Relaxed structures from a DFT study of MoO2I2 adsorbed on Mo(110) precovered with 23.2 B per nm²

They can include metastable forms and reference structures, such as a clean host or a free molecule. Learned potentials proposed many of the starting structures, and made any amorphous part.

A slab (B26I2Mo65O2, net moment 0.4 μB), relaxed in rev-vdW-DF2 with the first 32 atoms held:
95
Lattice="10.9074 0 0 -3.6358 10.2836 0 0 0 27.5" pbc="T T F"
Mo 0 0 6
Mo 2.727 0 6
Mo 5.454 0 6
Mo 8.181 0 6
Mo -0.909 2.571 6
Mo 1.818 2.571 6
Mo 4.545 2.571 6
Mo 7.272 2.571 6
Mo -1.818 5.142 6
Mo 0.909 5.142 6
Mo 3.636 5.142 6
Mo 6.363 5.142 6
Mo -2.727 7.713 6
Mo 0 7.713 6
Mo 2.727 7.713 6
Mo 5.454 7.713 6
Mo 0.909 1.285 8.226
Mo 3.636 1.285 8.226
Mo 6.363 1.285 8.226
Mo 9.089 1.285 8.226
Mo 0 3.856 8.226
Mo 2.727 3.856 8.226
Mo 5.454 3.856 8.226
Mo 8.181 3.856 8.226
Mo -0.909 6.427 8.226
Mo 1.818 6.427 8.226
Mo 4.545 6.427 8.226
Mo 7.272 6.427 8.226
Mo -1.818 8.998 8.226
Mo 0.909 8.998 8.226
Mo 3.636 8.998 8.226
Mo 6.363 8.998 8.226
Mo 4.556 2.59 10.316
Mo 6.35 5.125 10.315
Mo -2.71 7.732 10.316
Mo -0.922 10.261 10.315
Mo 10.884 0.015 10.527
Mo 1.748 2.598 10.471
Mo 7.286 2.56 10.524
Mo -1.765 5.095 10.467
Mo 3.581 5.181 10.478
Mo 0.066 7.667 10.49
Mo 5.406 7.768 10.471
Mo 1.879 10.251 10.469
Mo 8.184 0.015 10.592
Mo 9.985 2.561 10.591
Mo 0.898 5.128 10.554
Mo 2.736 7.729 10.553
Mo 3.629 1.271 12.275
Mo 7.283 6.433 12.279
Mo 5.305 3.964 12.492
Mo -1.692 8.91 12.493
Mo 1.007 1.184 12.837
Mo 6.251 1.388 12.826
Mo 2.763 3.689 12.789
Mo 8.055 3.926 12.808
Mo -1.028 6.446 12.81
Mo 4.72 6.455 12.779
Mo 6.494 8.943 12.834
Mo 0.855 9.107 12.808
Mo -0.038 3.826 12.874
Mo 1.914 6.362 12.868
Mo 3.652 9.048 12.874
Mo 9.083 1.292 12.956
B 4.545 2.457 14.042
B 2.703 0.109 14.073
B 6.477 5.166 14.058
B 8.07 7.698 14.073
B 6.3 3.275 14.318
B 0.499 7.363 14.291
B -2.663 9.596 14.339
B 4.376 0.706 14.395
B 2.886 1.858 14.392
B 8.07 5.922 14.4
B 6.484 6.939 14.391
B 3.423 7.304 14.445
B 10.507 0.282 14.539
B 7.661 2.3 14.527
B 1.402 2.842 14.525
B 1.517 4.614 14.451
B -1.439 4.858 14.526
B 3.251 5.406 14.512
B 0.211 5.666 14.546
B 5.058 8.01 14.518
B 2.213 10.021 14.529
B 7.468 0.484 14.578
B -0.215 2.093 14.58
B 9.303 3.083 14.575
B 2 8.197 14.551
B 5.227 9.786 14.581
O 3.814 5.047 15.719
Mo 4.16 4.739 17.502
I 5.152 2.363 17.823
I 5.993 6.425 18.23
O 2.832 4.901 18.511

A slab (B26I2Mo65O2), relaxed in rev-vdW-DF2 with the first 32 atoms held:
95
Lattice="10.9074 0 0 -3.6358 10.2836 0 0 0 27.5" pbc="T T F"
Mo 0 0 6
Mo 2.727 0 6
Mo 5.454 0 6
Mo 8.181 0 6
Mo -0.909 2.571 6
Mo 1.818 2.571 6
Mo 4.545 2.571 6
Mo 7.272 2.571 6
Mo -1.818 5.142 6
Mo 0.909 5.142 6
Mo 3.636 5.142 6
Mo 6.363 5.142 6
Mo -2.727 7.713 6
Mo 0 7.713 6
Mo 2.727 7.713 6
Mo 5.454 7.713 6
Mo 0.909 1.285 8.226
Mo 3.636 1.285 8.226
Mo 6.363 1.285 8.226
Mo 9.089 1.285 8.226
Mo 0 3.856 8.226
Mo 2.727 3.856 8.226
Mo 5.454 3.856 8.226
Mo 8.181 3.856 8.226
Mo -0.909 6.427 8.226
Mo 1.818 6.427 8.226
Mo 4.545 6.427 8.226
Mo 7.272 6.427 8.226
Mo -1.818 8.998 8.226
Mo 0.909 8.998 8.226
Mo 3.636 8.998 8.226
Mo 6.363 8.998 8.226
Mo 4.557 2.588 10.316
Mo 6.349 5.123 10.315
Mo -2.709 7.733 10.315
Mo -0.921 10.263 10.318
Mo 10.886 0.015 10.529
Mo 1.749 2.598 10.47
Mo 7.286 2.56 10.525
Mo -1.767 5.093 10.469
Mo 3.581 5.181 10.477
Mo 0.065 7.666 10.49
Mo 5.406 7.769 10.471
Mo 1.88 10.249 10.467
Mo 8.184 0.015 10.592
Mo 9.984 2.561 10.592
Mo 0.894 5.127 10.551
Mo 2.737 7.728 10.553
Mo 3.634 1.276 12.284
Mo 7.285 6.435 12.276
Mo 5.299 3.958 12.497
Mo -1.691 8.908 12.493
Mo 1.005 1.181 12.832
Mo 6.254 1.378 12.813
Mo 2.761 3.684 12.78
Mo 8.046 3.924 12.822
Mo -1.029 6.442 12.811
Mo 4.718 6.448 12.771
Mo 6.494 8.939 12.835
Mo 0.851 9.108 12.802
Mo -0.039 3.824 12.876
Mo 1.907 6.349 12.861
Mo 3.643 9.04 12.896
Mo 9.079 1.291 12.952
B 6.472 5.172 14.048
B 2.703 0.11 14.073
B 4.559 2.456 14.066
B 8.073 7.696 14.071
B 6.285 3.256 14.323
B 0.497 7.359 14.288
B -2.663 9.595 14.339
B 4.375 0.702 14.409
B 2.89 1.857 14.401
B 1.525 4.615 14.45
B 8.068 5.918 14.394
B 6.484 6.938 14.374
B 3.41 7.29 14.421
B 10.507 0.283 14.535
B 7.655 2.294 14.534
B 1.405 2.84 14.522
B -1.438 4.854 14.525
B 3.259 5.414 14.513
B 0.213 5.66 14.544
B 5.059 8.008 14.52
B 1.991 8.194 14.535
B 2.205 10.021 14.531
B 7.464 0.485 14.581
B -0.215 2.092 14.577
B 9.303 3.079 14.575
B 5.226 9.793 14.565
O 3.747 5.087 15.758
Mo 4.632 5.12 17.39
O 6.207 4.552 17.476
I 4.722 7.69 17.574
I 3.091 4.067 19.199

A slab (B26I2Mo65O2, net moment 0.4 μB), relaxed in rev-vdW-DF2 with the first 32 atoms held:
95
Lattice="10.9074 0 0 -3.6358 10.2836 0 0 0 27.5" pbc="T T F"
Mo 0 0 6
Mo 2.727 0 6
Mo 5.454 0 6
Mo 8.181 0 6
Mo -0.909 2.571 6
Mo 1.818 2.571 6
Mo 4.545 2.571 6
Mo 7.272 2.571 6
Mo -1.818 5.142 6
Mo 0.909 5.142 6
Mo 3.636 5.142 6
Mo 6.363 5.142 6
Mo -2.727 7.713 6
Mo 0 7.713 6
Mo 2.727 7.713 6
Mo 5.454 7.713 6
Mo 0.909 1.285 8.226
Mo 3.636 1.285 8.226
Mo 6.363 1.285 8.226
Mo 9.089 1.285 8.226
Mo 0 3.856 8.226
Mo 2.727 3.856 8.226
Mo 5.454 3.856 8.226
Mo 8.181 3.856 8.226
Mo -0.909 6.427 8.226
Mo 1.818 6.427 8.226
Mo 4.545 6.427 8.226
Mo 7.272 6.427 8.226
Mo -1.818 8.998 8.226
Mo 0.909 8.998 8.226
Mo 3.636 8.998 8.226
Mo 6.363 8.998 8.226
Mo 4.556 2.589 10.314
Mo 6.348 5.125 10.316
Mo -2.71 7.733 10.315
Mo -0.921 10.261 10.316
Mo 10.885 0.017 10.527
Mo 1.75 2.598 10.471
Mo 7.286 2.561 10.524
Mo -1.767 5.095 10.469
Mo 3.58 5.181 10.478
Mo 0.065 7.666 10.49
Mo 5.405 7.769 10.472
Mo 1.879 10.249 10.467
Mo 8.185 0.016 10.592
Mo 9.985 2.563 10.592
Mo 0.897 5.128 10.553
Mo 2.736 7.728 10.555
Mo 3.634 1.272 12.278
Mo 7.282 6.439 12.275
Mo 5.303 3.961 12.492
Mo -1.693 8.909 12.492
Mo 1.005 1.18 12.834
Mo 6.255 1.381 12.808
Mo 2.76 3.683 12.781
Mo 8.047 3.927 12.826
Mo -1.029 6.442 12.809
Mo 4.715 6.449 12.789
Mo 6.491 8.94 12.837
Mo 0.851 9.103 12.811
Mo -0.042 3.825 12.874
Mo 1.912 6.358 12.867
Mo 3.652 9.043 12.875
Mo 9.081 1.29 12.957
B 6.47 5.179 14.042
B 2.704 0.109 14.073
B 4.56 2.456 14.058
B 8.07 7.699 14.073
B 6.283 3.253 14.319
B 0.497 7.359 14.29
B -2.663 9.595 14.339
B 4.378 0.701 14.399
B 2.891 1.858 14.391
B 1.524 4.621 14.447
B 8.065 5.923 14.395
B 6.482 6.943 14.391
B 10.508 0.283 14.539
B 7.656 2.295 14.528
B 1.405 2.844 14.518
B -1.439 4.857 14.529
B 3.256 5.417 14.516
B 3.427 7.314 14.452
B 5.059 8.014 14.524
B 2 8.195 14.546
B 2.212 10.021 14.525
B 7.466 0.484 14.575
B -0.213 2.094 14.581
B 9.304 3.081 14.578
B 0.209 5.665 14.551
B 5.227 9.789 14.58
O 3.789 5.003 15.72
Mo 4.192 4.758 17.501
I 6.765 4.757 17.837
I 3.366 2.397 18.192
O 3.522 5.892 18.537

A slab (B26I2Mo65O2, net moment 0.4 μB), relaxed in rev-vdW-DF2 with the first 32 atoms held:
95
Lattice="10.9074 0 0 -3.6358 10.2836 0 0 0 27.5" pbc="T T F"
Mo 0 0 6
Mo 2.727 0 6
Mo 5.454 0 6
Mo 8.181 0 6
Mo -0.909 2.571 6
Mo 1.818 2.571 6
Mo 4.545 2.571 6
Mo 7.272 2.571 6
Mo -1.818 5.142 6
Mo 0.909 5.142 6
Mo 3.636 5.142 6
Mo 6.363 5.142 6
Mo -2.727 7.713 6
Mo 0 7.713 6
Mo 2.727 7.713 6
Mo 5.454 7.713 6
Mo 0.909 1.285 8.226
Mo 3.636 1.285 8.226
Mo 6.363 1.285 8.226
Mo 9.089 1.285 8.226
Mo 0 3.856 8.226
Mo 2.727 3.856 8.226
Mo 5.454 3.856 8.226
Mo 8.181 3.856 8.226
Mo -0.909 6.427 8.226
Mo 1.818 6.427 8.226
Mo 4.545 6.427 8.226
Mo 7.272 6.427 8.226
Mo -1.818 8.998 8.226
Mo 0.909 8.998 8.226
Mo 3.636 8.998 8.226
Mo 6.363 8.998 8.226
Mo 4.556 2.589 10.315
Mo 6.348 5.125 10.316
Mo -2.71 7.733 10.316
Mo -0.921 10.261 10.316
Mo 10.886 0.017 10.527
Mo 1.75 2.598 10.471
Mo 7.286 2.561 10.524
Mo -1.767 5.095 10.469
Mo 3.58 5.181 10.478
Mo 0.065 7.666 10.49
Mo 5.405 7.769 10.472
Mo 1.879 10.25 10.467
Mo 8.185 0.016 10.591
Mo 9.985 2.563 10.592
Mo 0.896 5.128 10.553
Mo 2.736 7.728 10.554
Mo 3.634 1.272 12.279
Mo 7.282 6.438 12.275
Mo 5.303 3.961 12.492
Mo -1.692 8.908 12.493
Mo 1.005 1.18 12.833
Mo 6.255 1.381 12.808
Mo 2.759 3.682 12.779
Mo 8.047 3.927 12.826
Mo -1.03 6.441 12.808
Mo 4.715 6.449 12.789
Mo 6.491 8.939 12.837
Mo 0.852 9.104 12.811
Mo -0.042 3.825 12.874
Mo 1.912 6.358 12.867
Mo 3.652 9.044 12.874
Mo 9.081 1.29 12.957
B 6.47 5.179 14.043
B 2.704 0.109 14.073
B 4.56 2.455 14.058
B 8.07 7.699 14.073
B 6.284 3.253 14.318
B 0.497 7.359 14.29
B -2.663 9.596 14.339
B 4.378 0.701 14.4
B 2.891 1.858 14.391
B 1.526 4.622 14.444
B 8.065 5.922 14.396
B 6.482 6.943 14.392
B 10.508 0.284 14.539
B 7.657 2.294 14.527
B 1.405 2.844 14.518
B -1.439 4.857 14.529
B 3.257 5.416 14.512
B 3.427 7.315 14.451
B 5.059 8.014 14.525
B 2 8.195 14.546
B 2.212 10.021 14.526
B 7.466 0.484 14.575
B -0.212 2.094 14.58
B 9.304 3.081 14.578
B 0.21 5.665 14.551
B 5.227 9.789 14.58
O 3.784 5.004 15.719
Mo 4.186 4.78 17.503
I 6.755 4.609 17.827
I 3.182 2.502 18.233
O 3.601 5.985 18.509

A slab (B26I2Mo65O2, net moment 0.4 μB), relaxed in rev-vdW-DF2 with the first 32 atoms held:
95
Lattice="10.9074 0 0 -3.6358 10.2836 0 0 0 27.5" pbc="T T F"
Mo 0 0 6
Mo 2.727 0 6
Mo 5.454 0 6
Mo 8.181 0 6
Mo -0.909 2.571 6
Mo 1.818 2.571 6
Mo 4.545 2.571 6
Mo 7.272 2.571 6
Mo -1.818 5.142 6
Mo 0.909 5.142 6
Mo 3.636 5.142 6
Mo 6.363 5.142 6
Mo -2.727 7.713 6
Mo 0 7.713 6
Mo 2.727 7.713 6
Mo 5.454 7.713 6
Mo 0.909 1.285 8.226
Mo 3.636 1.285 8.226
Mo 6.363 1.285 8.226
Mo 9.089 1.285 8.226
Mo 0 3.856 8.226
Mo 2.727 3.856 8.226
Mo 5.454 3.856 8.226
Mo 8.181 3.856 8.226
Mo -0.909 6.427 8.226
Mo 1.818 6.427 8.226
Mo 4.545 6.427 8.226
Mo 7.272 6.427 8.226
Mo -1.818 8.998 8.226
Mo 0.909 8.998 8.226
Mo 3.636 8.998 8.226
Mo 6.363 8.998 8.226
Mo 4.556 2.589 10.315
Mo 6.348 5.125 10.316
Mo -2.71 7.733 10.315
Mo -0.921 10.261 10.316
Mo 10.886 0.017 10.527
Mo 1.75 2.598 10.471
Mo 7.286 2.561 10.524
Mo -1.767 5.095 10.469
Mo 3.58 5.181 10.478
Mo 0.065 7.666 10.49
Mo 5.405 7.769 10.471
Mo 1.879 10.25 10.467
Mo 8.185 0.016 10.591
Mo 9.985 2.563 10.592
Mo 0.897 5.128 10.553
Mo 2.736 7.728 10.554
Mo 3.634 1.272 12.279
Mo 7.282 6.439 12.275
Mo 5.303 3.961 12.492
Mo -1.693 8.909 12.492
Mo 1.005 1.18 12.834
Mo 6.255 1.381 12.808
Mo 2.759 3.682 12.78
Mo 8.047 3.927 12.826
Mo -1.03 6.442 12.808
Mo 4.715 6.449 12.789
Mo 6.491 8.94 12.837
Mo 0.852 9.104 12.81
Mo -0.042 3.825 12.874
Mo 1.912 6.358 12.868
Mo 3.652 9.044 12.875
Mo 9.081 1.29 12.957
B 6.47 5.179 14.042
B 2.704 0.109 14.073
B 4.56 2.455 14.058
B 8.07 7.699 14.073
B 6.284 3.253 14.318
B 0.496 7.359 14.291
B -2.663 9.595 14.339
B 4.378 0.701 14.4
B 2.891 1.858 14.391
B 1.525 4.622 14.445
B 8.065 5.923 14.395
B 6.482 6.943 14.392
B 10.508 0.284 14.539
B 7.657 2.295 14.527
B 1.405 2.845 14.518
B -1.439 4.857 14.529
B 3.258 5.417 14.513
B 3.427 7.315 14.451
B 5.06 8.014 14.525
B 2 8.196 14.546
B 2.211 10.021 14.526
B 7.466 0.484 14.575
B -0.212 2.094 14.581
B 9.305 3.081 14.578
B 0.209 5.666 14.551
B 5.227 9.789 14.58
O 3.785 5.005 15.719
Mo 4.187 4.779 17.503
I 6.759 4.655 17.827
I 3.227 2.479 18.225
O 3.582 5.969 18.515
